Relaxed structures: VTe2H

Sheets with different numbers of (0001) layers were taken from layered VTe2H, stacked as in the bulk. Indices refer to the conventional cell of the ordered crystal (R3m). Each sheet stands free in vacuum, and its atoms and in-plane lattice relaxed.

A sheet of VTe2H (R3m), 1 layer, relaxed in HSE06+D3 (VASP):
4
Lattice="3.3996 0 0 -1.6998 2.9441 0 0 0 16.7683" pbc="T T F"
Te 1.7 0.981 6.548
V 0 0 8.385
H 0 1.963 8.385
Te 1.7 0.981 10.222

A sheet of VTe2H (R3m), 1 layer, relaxed in rVV10 (our DFT code):
4
Lattice="3.4919 0 0 -1.7459 3.0241 0 0 0 16.7683" pbc="T T F"
Te 1.746 1.008 6.498
V 0 0 8.385
H 0 2.016 8.385
Te 1.746 1.008 10.27

A sheet of VTe2H (R3m), 1 layer, relaxed in r2SCAN+D3(BJ) (our DFT code):
4
Lattice="3.4375 0 0 -1.7188 2.977 0 0 0 16.7683" pbc="T T F"
Te 1.719 0.992 6.532
V 0 0 8.385
H 0 1.985 8.385
Te 1.719 0.992 10.237

A sheet of VTe2H (R3m), 2 layers, relaxed in HSE06+D3 (VASP):
8
Lattice="3.4006 0 0 -1.7003 2.945 0 0 0 24.0976" pbc="T T F"
Te 1.7 0.982 6.58
V 0 0 8.413
H 0 1.963 8.419
Te 1.7 0.982 10.25
Te 0 0 13.848
H 1.7 0.982 15.682
V 0 1.963 15.683
Te 0 0 17.518

A sheet of VTe2H (R3m), 2 layers, relaxed in rVV10 (our DFT code):
8
Lattice="3.4963 0 0 -1.7481 3.0279 0 0 0 24.0976" pbc="T T F"
Te 1.748 1.009 6.498
V 0 0 8.38
H 0 2.019 8.389
Te 1.748 1.009 10.269
Te 0 0 13.83
H 1.748 1.009 15.713
V 0 2.019 15.715
Te 0 0 17.599

A sheet of VTe2H (R3m), 2 layers, relaxed in r2SCAN+D3(BJ) (our DFT code):
8
Lattice="3.4378 0 0 -1.7189 2.9772 0 0 0 24.0976" pbc="T T F"
Te 1.719 0.992 6.565
V 0 0 8.414
H 0 1.985 8.422
Te 1.719 0.992 10.267
Te 0 0 13.832
H 1.719 0.992 15.68
V 0 1.985 15.682
Te 0 0 17.533

A sheet of VTe2H (R3m), 3 layers, relaxed in HSE06+D3 (VASP):
12
Lattice="3.4007 0 0 -1.7003 2.9451 0 0 0 31.4269" pbc="T T F"
Te 1.7 0.982 6.645
V 0 0 8.478
H 0 1.963 8.486
Te 1.7 0.982 10.315
Te 0 0 13.88
H 1.7 0.982 15.717
V 0 1.963 15.712
Te 0 0 17.547
Te 0 1.963 21.113
H 0 0 22.944
V 1.7 0.982 22.947
Te 0 1.963 24.782

A sheet of VTe2H (R3m), 3 layers, relaxed in rVV10 (our DFT code):
12
Lattice="3.498 0 0 -1.749 3.0293 0 0 0 31.4269" pbc="T T F"
Te 1.749 1.01 6.503
V 0 0 8.385
H 0 2.02 8.393
Te 1.749 1.01 10.273
Te 0 0 13.829
H 1.749 1.01 15.718
V 0 2.02 15.711
Te 0 0 17.598
Te 0 2.02 21.155
H 0 0 23.038
V 1.749 1.01 23.04
Te 0 2.02 24.924

A sheet of VTe2H (R3m), 3 layers, relaxed in r2SCAN+D3(BJ) (our DFT code):
12
Lattice="3.4365 0 0 -1.7183 2.9761 0 0 0 31.4269" pbc="T T F"
Te 1.718 0.992 6.584
V 0 0 8.433
H 0 1.984 8.44
Te 1.718 0.992 10.286
Te 0 0 13.863
H 1.718 0.992 15.717
V 0 1.984 15.711
Te 0 0 17.564
Te 0 1.984 21.141
H 0 0 22.991
V 1.718 0.992 22.992
Te 0 1.984 24.843
